Relaxed point defects in DyAg5Al7 (Imm2)

Each is one defect in a periodic cell, named by the atoms that it adds and removes. Nearby atoms may have rearranged, and its site needn't be the most stable one. Unless it was free, the lattice is the bulk crystal's, which may come from another functional.

One Dy vacancy (Ag20Al28Dy3), relaxed in r2SCAN:
51
Lattice="5.4756 0 -8.9979 5.4756 0 8.9979 -5.4756 -9.1878 0" pbc="T T T"
Al 2.738 -4.594 -7.671
Ag 1.378 -6.975 -6.817
Ag 4.098 -2.213 -6.817
Al 5.476 0 -5.916
Al 0 -6.607 -4.575
Al 5.476 -2.581 -4.575
Al 2.742 -7.839 -4.477
Dy 2.738 -4.594 -4.486
Al 2.733 -1.349 -4.477
Al 5.476 0 -3.205
Al 0 -4.584 -2.502
Al 5.476 -4.604 -2.502
Ag -1.359 -6.811 -2.304
Ag 1.359 -6.811 -2.304
Ag 4.105 -6.811 -2.302
Ag 1.371 -2.376 -2.302
Ag 4.117 -2.376 -2.304
Ag 6.835 -2.376 -2.304
Ag 2.746 0 -1.916
Ag 8.206 0 -1.916
Al 2.738 -4.594 -1.315
Al -2.739 -7.218 -0.065
Al 2.739 -7.218 -0.065
Al 2.736 -1.97 -0.065
Al 8.215 -1.97 -0.065
Al 5.476 -6.031 0.009
Al 0 -5.905 0.026
Al 5.476 -3.283 0.026
Al 0 -3.157 0.009
Dy 5.476 0 0.006
Al 2.738 -4.594 1.327
Al 2.754 0 1.989
Al 8.197 0 1.989
Ag 4.098 -6.975 2.181
Ag -1.375 -6.95 2.212
Ag 1.375 -6.95 2.212
Ag 1.378 -2.213 2.181
Ag 4.1 -2.238 2.212
Ag 6.851 -2.238 2.212
Ag 0 -4.577 2.616
Ag 5.476 -4.611 2.616
Al 5.476 0 3.217
Al 2.733 -7.839 4.521
Al 0 -6.583 4.457
Dy 2.738 -4.594 4.512
Al 5.476 -2.605 4.457
Al 2.742 -1.349 4.521
Al 5.476 0 5.924
Ag 1.371 -6.811 6.696
Ag 4.105 -2.376 6.696
Al 2.738 -4.594 7.683

One Ag vacancy (Ag19Al28Dy4), relaxed in r2SCAN:
51
Lattice="5.4756 0 -8.9979 5.4756 0 8.9979 -5.4756 -9.1878 0" pbc="T T T"
Al 2.76 -4.6 -7.673
Ag 1.362 -6.962 -6.822
Ag 4.092 -2.234 -6.792
Al -0.02 -9.182 -5.813
Al 0.096 -6.578 -4.491
Dy 2.737 -4.582 -4.492
Al 5.473 -2.615 -4.546
Al 2.776 -1.339 -4.469
Al 2.664 -7.805 -4.435
Al 0.066 -9.166 -3.143
Al 0.128 -4.687 -2.486
Al 5.462 -4.605 -2.506
Ag 3.98 -6.761 -2.327
Ag 4.108 -2.378 -2.287
Ag 6.84 -2.386 -2.281
Ag 1.355 -2.348 -2.306
Ag -1.179 -6.887 -2.237
Ag 2.643 -9.131 -1.968
Ag -2.732 -9.173 -1.907
Al 2.687 -4.624 -1.327
Al -2.719 -7.208 -0.07
Al 2.64 -7.205 -0.131
Al 2.733 -1.991 -0.059
Al 8.207 -1.939 -0.065
Dy 5.452 -9.18 0.003
Al 0.051 -5.966 0.01
Al 5.428 -5.954 0.011
Al 5.465 -3.252 0.022
Al -0.015 -3.245 0.027
Dy 5.465 -0.015 0.028
Al 2.743 -4.596 1.343
Al -2.736 -9.173 2.003
Al 2.743 -9.182 1.99
Ag -1.387 -6.951 2.214
Ag 1.367 -6.992 2.221
Ag 4.091 -6.959 2.207
Ag 1.373 -2.204 2.209
Ag 4.105 -2.21 2.201
Ag 6.85 -2.216 2.212
Ag 0.024 -4.596 2.586
Ag 5.469 -4.593 2.597
Al -0.031 -9.178 3.201
Al -0.017 -6.57 4.46
Dy 2.749 -4.601 4.518
Al 5.466 -2.62 4.452
Al 2.741 -1.343 4.537
Al 2.811 -7.822 4.551
Al -0.075 -9.16 5.857
Ag 1.373 -6.805 6.698
Ag 4.115 -2.415 6.713
Al 2.788 -4.62 7.67

One Al vacancy (Ag20Al27Dy4), relaxed in r2SCAN:
51
Lattice="5.4756 0 -8.9979 5.4756 0 8.9979 -5.4756 -9.1878 0" pbc="T T T"
Al 2.704 -4.6 -7.647
Ag 1.304 -6.907 -6.841
Ag 4.086 -2.261 -6.828
Ag -0.103 -9.119 -5.762
Al -0.113 -6.589 -4.654
Al 5.459 -2.57 -4.566
Al 2.581 -7.818 -4.496
Dy 2.697 -4.588 -4.49
Al 2.764 -1.337 -4.482
Al -0.004 -9.169 -3.133
Al -0.001 -4.594 -2.549
Al 5.467 -4.589 -2.531
Ag 4.072 -6.794 -2.354
Ag -1.392 -6.77 -2.284
Ag 1.33 -6.815 -2.252
Ag 1.352 -2.355 -2.303
Ag 4.103 -2.372 -2.275
Ag 6.831 -2.37 -2.283
Ag -2.737 -9.17 -1.91
Ag 2.739 -9.173 -1.909
Al 2.706 -4.586 -1.311
Dy 0.007 -9.166 0.012
Al -2.749 -7.211 -0.039
Al 2.837 -7.196 0.008
Al 0.02 -3.247 0.023
Al 5.464 -3.24 0.04
Al 2.72 -1.955 -0.046
Al 8.196 -1.947 -0.05
Al 5.375 -5.959 0.074
Al 0.052 -5.943 0.057
Al 2.814 -4.611 1.351
Al -2.84 -9.161 1.997
Al 2.898 -9.087 1.995
Ag -1.341 -7.017 2.202
Ag 1.381 -2.271 2.203
Ag 4.103 -2.151 2.213
Ag 6.851 -2.181 2.213
Ag 1.564 -6.88 2.262
Ag 5.34 -4.621 2.548
Ag -0.027 -4.617 2.613
Al 0.106 -9.15 3.176
Al 0.019 -6.566 4.431
Al 5.457 -2.635 4.43
Al 2.788 -7.807 4.511
Dy 2.713 -4.567 4.536
Al 2.681 -1.332 4.518
Al 0.03 -9.169 5.831
Ag 1.331 -6.81 6.734
Ag 4.101 -2.371 6.701
Al 2.704 -4.587 7.702
Dy -0.004 -9.184 8.988
